Relaxed surfaces of B3O5H (P21)

Miller indices refer to the conventional cell with roughly a = 6.9 Å, b = 4.2 Å, c = 4.7 Å, beta = 111.8°. A slab's termination, or an adsorbate's site, needn't be the most stable one. Unless it was free, the lattice is the bulk crystal's, which may come from another functional.

A (100) slab (12 B, 4 H and 20 O atoms), relaxed in r2SCAN:
36
Lattice="4.2034 0 0 0 4.7148 0 0 0 25.4721" pbc="T T F"
O 1.835 1.045 6.48
H 2.07 1.971 6.597
B 1.989 0.289 7.606
O 1.381 3.726 7.554
B 0.095 3.589 7.898
O 3.505 0.071 8.033
O 3.714 2.425 8.17
B 4.121 1.227 8.761
O 1.382 1.01 8.891
O 3.485 1.119 10.142
B 1.995 0.838 10.255
O 1.652 4.327 10.789
O 1.374 1.958 11.09
B 4.109 1.817 11.322
O 3.516 3.054 11.522
B 2.114 3.241 11.517
H 3.944 4.627 12.153
O 3.813 0.85 12.451
O 1.711 3.428 13.021
H 1.842 4.367 13.319
O 1.414 1.224 13.95
B 0.013 1.038 13.955
B 2.007 2.461 14.151
O 3.476 2.321 14.382
O 3.754 4.666 14.683
B 4.096 3.44 15.217
O 1.384 3.159 15.33
O 3.484 3.269 16.581
B 2.019 3.051 16.711
O 1.612 1.853 17.302
O 1.404 4.207 17.439
B 2.196 0.689 17.574
O 3.483 0.553 17.918
B 4.091 3.989 17.866
H 4.171 2.307 18.875
O 3.937 3.233 18.992

A (101) slab (24 B, 8 H and 40 O atoms), relaxed in r2SCAN:
72
Lattice="4.2034 0 0 0 9.7278 0 0 0 25.2407" pbc="T T F"
O 1.401 8.279 6.447
B 0.123 7.978 6.831
O 3.88 6.696 6.972
O 3.524 9.054 7.116
B 2.164 9.207 7.113
O 3.666 4.397 7.611
O 1.659 0.616 7.669
O 1.345 2.97 7.666
B 0.03 3.197 7.851
H 1.924 4.837 7.941
B 4.178 5.714 7.901
O 1.43 5.643 8.228
B 1.967 1.823 8.284
O 3.485 2.109 8.436
O 1.756 7.843 9.031
H 3.94 9.394 9.071
O 3.492 6.108 9.312
B 2.058 6.501 9.267
O 1.399 1.807 9.735
B 4.135 1.595 9.797
H 1.879 8.361 9.849
O 3.792 0.15 9.909
O 1.396 6.102 10.584
B 4.124 6.416 10.644
O 3.536 2.348 10.793
B 2.125 2.494 10.904
O 1.678 3.804 11.038
O 3.777 7.689 11.059
B 0.025 8.976 11.237
O 1.408 9.166 11.341
B 2.01 5.067 11.483
O 3.493 5.373 11.571
O 1.721 1.67 12.152
H 3.956 3.102 12.24
B 2.01 0.192 12.329
O 3.482 9.668 12.388
B 4.112 5.087 12.911
O 1.38 5.338 12.852
H 1.854 2.176 13.001
O 3.823 3.609 13.089
O 1.392 9.633 13.669
B 4.112 0.212 13.758
O 3.509 5.84 13.9
B 2.127 6.03 14.004
O 3.779 1.475 14.202
O 1.675 7.317 14.181
B 0.023 2.785 14.337
O 1.434 2.931 14.448
B 2.022 8.59 14.597
O 3.498 8.904 14.657
O 1.69 5.129 15.331
B 2.033 3.684 15.444
H 3.98 6.645 15.392
O 3.501 3.472 15.506
O 1.39 8.898 15.928
B 4.16 8.505 15.973
H 1.839 5.612 16.169
O 3.857 7.164 16.21
O 1.383 3.17 16.804
B 4.069 3.456 16.956
O 3.531 9.363 17.012
H 4.026 0.442 17.299
B 2.076 9.292 17.34
B 2.132 2.081 17.389
O 1.564 0.881 17.629
O 3.447 2.309 17.574
O 3.761 4.662 17.572
B 0.062 5.8 18.127
O 1.422 5.952 18.125
O 1.778 8.311 18.268
B 2.225 7.028 18.41
O 3.502 6.728 18.794

A (010) slab (18 B, 6 H and 30 O atoms), relaxed in r2SCAN with the first 26 atoms held:
54
Lattice="4.7148 0 0 2.1392 6.4405 0 0 0 26.4244" pbc="T T F"
O 4.883 1.65 10.793
O 5.841 3.839 10.8
O 3.059 5.231 10.834
O 2.51 1.923 11.075
O 5.569 6.146 11.133
H 4.632 5.845 11.266
B 1.292 2.46 11.418
B 1.826 5.022 11.428
B 3.605 1.212 11.536
O 3.795 1.209 12.936
O 1.013 2.602 12.902
O 1.971 4.791 12.895
O 1.285 0.294 13.235
O 4.344 4.518 13.176
H 2.222 0.596 13.368
B 5.028 1.418 13.529
B 5.562 3.98 13.52
B 3.249 5.229 13.638
O 4.883 1.65 14.997
O 5.841 3.839 15.004
O 3.059 5.231 15.037
O 2.51 1.923 15.278
O 5.569 6.146 15.337
H 4.632 5.845 15.469
B 1.292 2.46 15.622
B 1.826 5.022 15.631
O 4.854 2.267 6.663
O 2.511 2.25 6.796
B 1.298 2.382 7.348
B 3.714 1.979 7.384
O 3.806 1.353 8.608
O 1.928 4.83 8.747
O 1.142 2.57 8.765
O 4.292 4.421 8.934
O 1.243 0.273 8.97
H 2.19 0.532 9.013
B 5.064 1.418 9.284
B 5.598 4.084 9.257
B 3.156 5.133 9.371
B 3.612 1.204 15.698
O 3.823 1.173 17.133
O 1.003 2.603 17.135
O 1.98 4.772 17.141
O 4.339 4.569 17.273
B 4.882 1.625 17.78
B 5.543 4.025 17.763
B 3.192 4.736 17.912
O 0.442 1.206 19.033
O 5.641 3.915 19.161
O 3.084 4.815 19.258
H 1.176 1.671 19.441
B 1.913 4.492 19.897
O 1.824 4.679 21.235
H 5.663 4.462 21.567

A (201) slab (30 B, 10 H and 50 O atoms), relaxed in r2SCAN:
90
Lattice="4.2034 0 0 0 13.6237 0 0 0 23.2385" pbc="T T F"
H 0.334 6.978 6.32
O 1.468 9.13 6.407
O 3.655 1.376 6.486
O 1.291 2.873 6.589
O 3.864 7.614 6.599
B 0.157 8.883 6.683
O 1.336 13.54 6.68
B 0.015 2.568 6.809
O 1.791 5.157 6.753
B 0.05 0.216 6.86
B 2.216 10.106 7.018
O 3.575 9.93 7.098
B 1.925 3.907 7.316
H 2.212 5.855 7.268
O 1.695 11.31 7.369
O 3.427 3.5 7.57
B 1.965 12.644 7.601
O 3.483 12.945 7.694
O 1.323 3.837 8.794
B 4.07 4.117 8.809
O 3.684 5.459 8.897
O 1.347 6.926 8.928
H 3.973 10.787 8.899
O 1.372 13.042 9.01
O 1.761 9.258 9.114
B 4.109 12.841 9.122
B 0.054 6.635 9.157
B 1.957 7.98 9.646
O 3.782 11.458 9.592
O 1.635 1.681 9.783
O 3.47 7.642 9.832
H 1.948 9.944 9.776
O 3.499 0.196 9.896
B 1.953 3.019 9.913
O 3.443 3.326 9.936
B 2.09 0.372 9.963
H 3.924 1.277 11.146
O 1.359 7.974 11.063
B 4.09 8.298 11.082
B 4.197 10.919 11.056
O 1.336 3.604 11.19
O 3.732 9.622 11.173
O 1.375 11.116 11.153
B 4.071 3.364 11.32
O 1.685 13.489 11.392
O 3.787 1.97 11.847
B 1.97 12.095 11.918
O 3.438 11.855 12.049
H 1.823 0.558 12.093
O 3.476 4.343 12.086
O 1.631 5.837 12.065
B 2.095 4.54 12.182
B 1.989 7.161 12.157
O 3.461 7.485 12.176
B 4.192 1.464 13.275
O 1.398 1.639 13.343
O 1.341 12.133 13.303
B 4.054 12.44 13.325
O 1.369 7.818 13.407
O 3.737 0.154 13.456
H 4.05 5.515 13.462
O 1.68 4.001 13.646
B 4.059 7.479 13.593
B 2.007 2.618 14.117
O 3.863 6.201 14.124
B 2.156 8.824 14.082
O 3.474 2.417 14.229
H 1.871 4.672 14.339
O 3.448 8.533 14.311
O 1.583 10 14.342
B 1.968 11.343 14.43
O 3.425 11.622 14.444
O 1.381 2.514 15.544
B 4.066 2.816 15.637
O 1.325 11.959 15.669
O 3.797 4.149 15.87
B 4.027 11.552 15.923
H 0.111 9.604 15.971
O 1.473 5.529 16.14
B 0.115 5.353 16.221
B 2.152 1.619 16.378
B 2.117 12.891 16.43
O 3.893 10.302 16.486
O 3.437 1.919 16.558
B 2.259 6.576 16.555
O 1.763 7.845 16.64
O 3.392 12.586 16.649
O 1.553 0.459 16.753
O 3.57 6.329 16.831
H 2.436 8.481 16.919
